Relaxed structures from a DFT study of Ti on W's site beside an adatom of H in free-standing monolayer 2H-WS2

They can include metastable forms and reference structures, such as a clean host or a free molecule. Learned potentials proposed many of the starting structures, and made any amorphous part.

A slab (HS162TiW80, net moment 1 μB), relaxed in r2SCAN+rVV10:
244
Lattice="28.5298 0 0 -14.2649 24.7075 0 0 0 19" pbc="T T F"
S 3.169 1.83 7.338
S 6.346 1.831 7.327
S 9.514 1.83 7.325
S 12.681 1.831 7.325
S 15.847 1.831 7.326
S 19.013 1.831 7.329
S 22.18 1.831 7.337
S 25.35 1.84 7.335
S 0.008 1.874 7.345
S -1.591 4.602 7.331
S 1.592 4.611 7.326
S 4.759 4.581 7.327
S 7.928 4.577 7.326
S 11.096 4.576 7.325
S 14.264 4.576 7.325
S 17.431 4.576 7.327
S 20.599 4.577 7.329
S 23.768 4.583 7.331
S -3.174 7.335 7.325
S -0.001 7.34 7.324
S 3.174 7.337 7.324
S 6.342 7.325 7.325
S 9.511 7.321 7.325
S 12.679 7.32 7.325
S 15.848 7.321 7.325
S 19.017 7.322 7.326
S 22.185 7.325 7.326
S -4.757 10.072 7.324
S -1.586 10.076 7.323
S 1.586 10.076 7.324
S 4.757 10.073 7.324
S 7.926 10.067 7.325
S 11.095 10.065 7.325
S 14.264 10.064 7.325
S 17.433 10.065 7.325
S 20.603 10.067 7.324
S -6.34 12.812 7.324
S -3.17 12.815 7.323
S 0 12.816 7.323
S 3.17 12.815 7.324
S 6.339 12.811 7.325
S 9.509 12.808 7.326
S 12.679 12.808 7.327
S 15.849 12.808 7.326
S 19.02 12.809 7.324
S -7.921 15.552 7.324
S -4.752 15.555 7.323
S -1.583 15.557 7.323
S 1.585 15.558 7.324
S 4.753 15.556 7.326
S 7.921 15.551 7.328
S 11.093 15.55 7.329
S 14.264 15.551 7.329
S 17.437 15.551 7.326
S -9.5 18.291 7.325
S -6.332 18.296 7.324
S -3.166 18.3 7.323
S 0.001 18.301 7.324
S 3.167 18.3 7.326
S 6.333 18.297 7.329
S 9.5 18.289 7.331
S 12.676 18.293 7.337
S 15.853 18.292 7.331
S -11.075 21.029 7.331
S -7.909 21.037 7.324
S -4.746 21.043 7.324
S -1.582 21.045 7.324
S 1.583 21.046 7.326
S 4.747 21.044 7.329
S 7.911 21.039 7.335
S 11.072 21.02 7.331
S 14.268 21.033 7.334
S -12.637 23.777 7.344
S -9.475 23.781 7.326
S -6.324 23.788 7.324
S -3.163 23.791 7.324
S 0 23.792 7.325
S 3.163 23.791 7.328
S 6.323 23.79 7.332
S 9.475 23.786 7.331
S 12.663 23.782 7.429
Ti 0.062 0.035 8.883
W 6.362 -0.002 8.889
W 9.52 -0.001 8.888
W 12.682 0 8.888
W 15.845 0 8.89
W 19.007 0 8.893
W 25.279 0.021 8.9
W 4.758 2.747 8.889
W 7.931 2.746 8.888
W 11.097 2.746 8.888
W 14.263 2.746 8.889
W 17.429 2.747 8.891
W 20.594 2.749 8.894
W -1.594 2.774 8.893
W 1.59 2.793 8.891
W 23.768 2.755 8.897
W -3.178 5.511 8.891
W 0.001 5.516 8.889
W 3.179 5.511 8.889
W 6.343 5.495 8.888
W 9.512 5.492 8.888
W 12.679 5.491 8.888
W 15.847 5.492 8.889
W 19.015 5.493 8.89
W 22.182 5.497 8.891
W -4.759 8.245 8.888
W -1.587 8.25 8.888
W 4.759 8.245 8.888
W 7.927 8.237 8.888
W 11.095 8.235 8.888
W 14.264 8.235 8.888
W 17.432 8.236 8.888
W 20.601 8.239 8.888
W 1.587 8.25 8.888
W -6.342 10.983 8.887
W -3.172 10.987 8.887
W 0 10.989 8.887
W 3.171 10.987 8.887
W 6.341 10.983 8.888
W 9.51 10.979 8.889
W 12.679 10.978 8.889
W 15.849 10.979 8.888
W 19.019 10.98 8.887
W -7.924 13.724 8.887
W -4.754 13.727 8.886
W -1.585 13.729 8.887
W 1.585 13.729 8.887
W 4.754 13.727 8.888
W 7.923 13.722 8.89
W 11.093 13.721 8.891
W 14.265 13.721 8.89
W 17.436 13.721 8.888
W -9.504 16.464 8.888
W -6.335 16.467 8.887
W -3.168 16.471 8.887
W 0 16.472 8.887
W 3.168 16.471 8.889
W 6.335 16.467 8.891
W 9.504 16.461 8.893
W 12.678 16.461 8.894
W 15.852 16.462 8.891
W -11.081 19.2 8.89
W -7.914 19.208 8.888
W -4.748 19.213 8.887
W -1.583 19.215 8.887
W 1.583 19.216 8.889
W 4.749 19.213 8.891
W 7.915 19.206 8.895
W 11.078 19.197 8.899
W 14.269 19.206 8.897
W -12.66 21.94 8.893
W 12.658 21.881 8.9
W -9.488 21.951 8.889
W -6.327 21.956 8.888
W -3.164 21.96 8.887
W 0 21.961 8.888
W 3.163 21.961 8.891
W 6.325 21.959 8.895
W 9.494 21.953 8.898
W -11.051 24.689 8.891
W 7.899 24.703 8.9
S 12.66 23.781 10.349
S 3.172 1.831 10.442
S 6.347 1.831 10.45
S 0.008 1.878 10.437
S 4.76 4.581 10.45
S -6.339 12.812 10.45
S -3.17 12.815 10.45
S -4.752 15.555 10.45
S -12.634 23.776 10.437
S 9.515 1.83 10.451
S 12.68 1.83 10.451
S 15.845 1.831 10.453
S 19.01 1.833 10.456
S 22.176 1.836 10.457
S 25.35 1.852 10.459
S -1.59 4.605 10.45
S 1.593 4.613 10.453
S 7.928 4.577 10.45
S 11.096 4.576 10.451
S 14.263 4.576 10.451
S 17.43 4.578 10.452
S 20.598 4.581 10.454
S 23.767 4.59 10.454
S -3.174 7.337 10.453
S 0 7.342 10.452
S 3.174 7.338 10.451
S 6.342 7.325 10.451
S 9.511 7.321 10.451
S 12.679 7.32 10.451
S 15.848 7.321 10.451
S 19.017 7.324 10.452
S 22.186 7.328 10.452
S -4.757 10.073 10.451
S -1.586 10.077 10.45
S 1.585 10.077 10.451
S 4.756 10.073 10.451
S 7.925 10.066 10.451
S 11.095 10.064 10.451
S 14.264 10.064 10.451
S 17.434 10.065 10.451
S 20.603 10.068 10.45
S 0 12.816 10.45
S 3.169 12.815 10.451
S 6.338 12.81 10.452
S 9.508 12.807 10.453
S 12.679 12.806 10.452
S 15.851 12.807 10.452
S 19.021 12.809 10.45
S 7.919 15.548 10.455
S 11.092 15.547 10.455
S 14.266 15.548 10.454
S 17.439 15.549 10.452
S -7.92 15.551 10.451
S -1.584 15.557 10.45
S 1.583 15.557 10.451
S 4.751 15.554 10.453
S -9.497 18.29 10.453
S -6.331 18.295 10.45
S -3.166 18.299 10.45
S -0.001 18.3 10.451
S 3.165 18.299 10.453
S 6.33 18.294 10.456
S 9.495 18.283 10.46
S 12.678 18.287 10.457
S 15.859 18.288 10.454
S -11.072 21.028 10.45
S -7.907 21.036 10.452
S -4.745 21.042 10.451
S -1.583 21.045 10.451
S 1.581 21.045 10.453
S 4.744 21.042 10.456
S 7.907 21.037 10.457
S 11.065 21.015 10.468
S 14.279 21.027 10.459
S -9.473 23.78 10.453
S -6.323 23.788 10.451
S -3.164 23.79 10.451
S -0.002 23.791 10.452
S 3.16 23.791 10.455
S 6.316 23.789 10.46
S 9.467 23.782 10.469
H 12.438 23.654 11.677

A slab (HS72TiW35, charge -1), relaxed in rev-vdW-DF2:
109
Lattice="19.0394 0 0 -9.5197 16.4886 0 0 0 19" pbc="T T F"
S 3.17 1.83 7.328
S 6.346 1.831 7.322
S 9.519 1.831 7.324
S 12.691 1.831 7.329
S 15.864 1.842 7.329
S 0.003 1.851 7.328
S -1.587 4.59 7.324
S 1.588 4.592 7.319
S 4.758 4.581 7.322
S 7.932 4.58 7.324
S 11.105 4.58 7.326
S 14.278 4.582 7.327
S -3.172 7.332 7.322
S 0 7.334 7.321
S 3.172 7.333 7.321
S 6.345 7.328 7.324
S 9.519 7.328 7.326
S 12.693 7.328 7.325
S -4.756 10.075 7.322
S -1.585 10.078 7.321
S 1.585 10.078 7.32
S 4.756 10.073 7.323
S 7.931 10.075 7.329
S 11.108 10.074 7.327
S -6.338 12.819 7.324
S -3.168 12.822 7.321
S 0 12.823 7.32
S 3.169 12.822 7.324
S 6.336 12.811 7.316
S 9.527 12.818 7.329
S -7.915 15.566 7.328
S -4.749 15.568 7.319
S -1.583 15.57 7.321
S 1.582 15.571 7.323
S 4.743 15.57 7.316
S 7.937 15.575 7.385
Ti 0.068 0.039 8.904
W 15.807 0.017 8.901
W 4.76 2.748 8.897
W 7.932 2.747 8.898
W 11.103 2.748 8.901
W -1.592 2.764 8.903
W 1.592 2.77 8.899
W 14.277 2.753 8.904
W -3.172 5.505 8.9
W 0.003 5.507 8.898
W 3.173 5.505 8.897
W 6.344 5.496 8.898
W 9.518 5.495 8.9
W 12.692 5.498 8.901
W -4.757 8.246 8.899
W -1.585 8.249 8.897
W 1.586 8.249 8.897
W 4.757 8.244 8.898
W 7.931 8.242 8.901
W 11.107 8.242 8.901
W -6.338 10.988 8.9
W -3.169 10.991 8.897
W 0.001 10.993 8.897
W 3.169 10.989 8.898
W 6.335 10.986 8.902
W 9.523 10.988 8.904
W -7.922 13.728 8.903
W -4.75 13.737 8.898
W -1.583 13.738 8.897
W 1.582 13.739 8.898
W 4.754 13.737 8.898
W 7.918 13.68 8.901
W -6.325 16.482 8.899
W -3.166 16.484 8.897
W -0.002 16.486 8.898
W 3.162 16.482 8.903
S 7.942 15.578 10.359
S 3.174 1.833 10.468
S 6.346 1.83 10.471
S 9.516 1.831 10.474
S 12.687 1.832 10.476
S 15.864 1.849 10.479
S 0.009 1.865 10.476
S -1.586 4.594 10.475
S 1.59 4.595 10.476
S 4.758 4.581 10.471
S 7.93 4.579 10.473
S 11.104 4.58 10.475
S 14.279 4.587 10.475
S -3.171 7.334 10.475
S 0.001 7.335 10.474
S 3.171 7.332 10.474
S 6.343 7.326 10.474
S 9.519 7.327 10.475
S 12.695 7.329 10.474
S -4.754 10.075 10.475
S -1.584 10.078 10.473
S 1.584 10.077 10.474
S 4.751 10.07 10.476
S 7.93 10.071 10.476
S 11.112 10.072 10.475
S -6.333 12.818 10.475
S -3.167 12.822 10.474
S -0.001 12.822 10.474
S 3.167 12.821 10.473
S 6.328 12.808 10.484
S 9.533 12.814 10.478
S -7.9 15.564 10.476
S -4.745 15.568 10.476
S -1.585 15.569 10.474
S 1.577 15.568 10.476
S 4.736 15.565 10.484
H 7.65 15.409 11.684

A slab (HS162TiW80, charge -1), relaxed in r2SCAN+rVV10:
244
Lattice="28.5298 0 0 -14.2649 24.7075 0 0 0 19" pbc="T T F"
S 3.168 1.829 7.345
S 6.34 1.828 7.334
S 9.51 1.829 7.329
S 12.68 1.829 7.327
S 15.849 1.83 7.329
S 19.018 1.83 7.334
S 22.188 1.83 7.343
S 25.358 1.841 7.348
S 0.003 1.853 7.347
S -1.586 4.587 7.341
S 1.587 4.589 7.335
S 4.754 4.577 7.334
S 7.924 4.575 7.329
S 11.094 4.575 7.328
S 14.265 4.575 7.328
S 17.435 4.576 7.331
S 20.605 4.576 7.336
S 23.774 4.579 7.341
S -3.17 7.327 7.334
S 0 7.329 7.333
S 3.17 7.328 7.33
S 6.339 7.322 7.329
S 9.509 7.321 7.328
S 12.679 7.321 7.328
S 15.85 7.321 7.33
S 19.02 7.321 7.332
S 22.19 7.323 7.334
S -4.755 10.069 7.331
S -1.585 10.071 7.33
S 1.585 10.071 7.328
S 4.755 10.069 7.327
S 7.924 10.066 7.327
S 11.095 10.066 7.328
S 14.265 10.066 7.33
S 17.435 10.066 7.331
S 20.605 10.067 7.331
S -6.339 12.812 7.33
S -3.17 12.813 7.328
S 0 12.814 7.326
S 3.169 12.814 7.326
S 6.339 12.812 7.327
S 9.509 12.811 7.329
S 12.68 12.811 7.331
S 15.85 12.811 7.332
S 19.021 12.811 7.331
S -7.922 15.555 7.331
S -4.753 15.556 7.328
S -1.584 15.557 7.326
S 1.584 15.557 7.325
S 4.753 15.556 7.326
S 7.923 15.554 7.329
S 11.094 15.555 7.334
S 14.265 15.556 7.336
S 17.437 15.556 7.335
S -9.505 18.299 7.334
S -6.336 18.3 7.329
S -3.168 18.3 7.326
S 0 18.301 7.325
S 3.168 18.301 7.326
S 6.336 18.299 7.329
S 9.505 18.296 7.335
S 12.678 18.3 7.343
S 15.852 18.299 7.341
S -11.085 21.041 7.341
S -7.918 21.043 7.333
S -4.751 21.044 7.328
S -1.583 21.045 7.326
S 1.584 21.046 7.326
S 4.751 21.045 7.329
S 7.918 21.044 7.336
S 11.084 21.033 7.333
S 14.273 21.04 7.347
S -12.659 23.784 7.347
S -9.497 23.788 7.335
S -6.333 23.789 7.33
S -3.167 23.79 7.327
S 0 23.791 7.327
S 3.167 23.791 7.329
S 6.332 23.791 7.335
S 9.492 23.79 7.333
S 12.681 23.794 7.407
Ti 0.069 0.04 8.911
W 12.681 -0.002 8.889
W 15.847 -0.001 8.891
W 19.012 -0.001 8.895
W 25.298 0.019 8.908
W 4.758 2.747 8.897
W 7.927 2.745 8.892
W 11.096 2.744 8.89
W 14.264 2.745 8.89
W 17.432 2.745 8.893
W 20.599 2.746 8.9
W -1.592 2.765 8.909
W 1.592 2.769 8.904
W 23.771 2.752 8.907
W -3.171 5.504 8.901
W 0.003 5.505 8.9
W 3.172 5.504 8.896
W 6.341 5.493 8.892
W 9.51 5.491 8.89
W 12.679 5.49 8.89
W 15.848 5.49 8.892
W 19.018 5.492 8.895
W 22.187 5.495 8.899
W -4.756 8.241 8.896
W -1.585 8.245 8.895
W 1.586 8.246 8.893
W 4.756 8.242 8.891
W 7.924 8.237 8.89
W 11.094 8.235 8.89
W 14.264 8.235 8.891
W 17.434 8.236 8.893
W 20.604 8.238 8.895
W -6.339 10.983 8.893
W -3.169 10.986 8.892
W 0 10.987 8.891
W 3.17 10.986 8.89
W 6.339 10.983 8.889
W 9.509 10.98 8.89
W 12.679 10.98 8.892
W 15.85 10.98 8.893
W 19.02 10.981 8.893
W -7.923 13.726 8.893
W -4.753 13.728 8.891
W -1.584 13.729 8.889
W 1.585 13.729 8.888
W 4.754 13.727 8.889
W 7.923 13.724 8.891
W 11.093 13.724 8.893
W 14.264 13.724 8.895
W 17.437 13.725 8.895
W -9.504 16.469 8.896
W -6.335 16.47 8.892
W -3.167 16.471 8.889
W 0 16.472 8.888
W 3.168 16.471 8.888
W 6.336 16.469 8.891
W 9.505 16.465 8.895
W 12.678 16.467 8.899
W 15.852 16.467 8.899
W -11.084 19.21 8.901
W -7.917 19.212 8.895
W -4.75 19.214 8.891
W -1.583 19.216 8.888
W 1.583 19.216 8.888
W 4.75 19.214 8.891
W 7.917 19.21 8.896
W 11.081 19.208 8.903
W 14.268 19.21 8.907
W -12.667 21.946 8.909
W 12.665 21.899 8.907
W -9.496 21.958 8.9
W -6.331 21.958 8.893
W -3.166 21.96 8.89
W 0 21.961 8.889
W 3.165 21.96 8.891
W 6.33 21.959 8.896
W 9.5 21.957 8.9
W -11.07 24.702 8.904
W -7.913 24.703 8.896
W -4.749 24.705 8.891
W 7.91 24.701 8.904
S 12.681 23.793 10.364
S 3.176 1.834 10.459
S 6.346 1.83 10.456
S 9.513 1.829 10.453
S 12.68 1.829 10.452
S 15.846 1.829 10.454
S 19.013 1.829 10.458
S 22.179 1.831 10.464
S 25.355 1.85 10.471
S 0.009 1.868 10.471
S -1.585 4.596 10.466
S 1.592 4.597 10.464
S 4.757 4.581 10.456
S 7.926 4.576 10.453
S 11.094 4.575 10.452
S 14.263 4.575 10.453
S 17.432 4.576 10.456
S 20.601 4.578 10.46
S 23.771 4.587 10.464
S -3.17 7.333 10.461
S 0.002 7.335 10.459
S 3.172 7.332 10.457
S 6.34 7.324 10.453
S 9.509 7.321 10.452
S 12.678 7.32 10.453
S 15.848 7.321 10.454
S 19.018 7.322 10.456
S 22.188 7.326 10.458
S -4.754 10.072 10.456
S -1.584 10.075 10.456
S 1.586 10.075 10.454
S 4.755 10.071 10.453
S 7.924 10.066 10.452
S 11.093 10.065 10.453
S 14.264 10.065 10.454
S 17.435 10.066 10.455
S 20.605 10.068 10.456
S -6.337 12.813 10.455
S -3.168 12.815 10.454
S 0.001 12.816 10.452
S 3.169 12.815 10.452
S 6.337 12.811 10.452
S 9.507 12.809 10.454
S 12.678 12.808 10.456
S 15.85 12.809 10.456
S 19.022 12.81 10.456
S -7.919 15.554 10.456
S -4.751 15.556 10.454
S -1.583 15.558 10.452
S 1.584 15.557 10.451
S 4.751 15.555 10.452
S 7.919 15.551 10.455
S 11.091 15.551 10.458
S 14.265 15.552 10.46
S 17.44 15.553 10.459
S -9.499 18.296 10.461
S -6.331 18.299 10.456
S -3.165 18.3 10.452
S 0 18.301 10.451
S 3.166 18.3 10.452
S 6.332 18.297 10.455
S 9.497 18.29 10.461
S 12.675 18.292 10.464
S 15.858 18.293 10.463
S -11.077 21.037 10.466
S -7.912 21.042 10.459
S -4.747 21.044 10.454
S -1.583 21.045 10.452
S 1.582 21.044 10.452
S 4.746 21.042 10.455
S 7.912 21.04 10.458
S 11.072 21.026 10.473
S 14.279 21.033 10.471
S -12.643 23.781 10.471
S -9.488 23.788 10.464
S -6.329 23.789 10.457
S -3.166 23.79 10.453
S -0.002 23.79 10.452
S 3.162 23.79 10.455
S 6.323 23.787 10.461
S 9.48 23.783 10.474
H 12.388 23.624 11.675
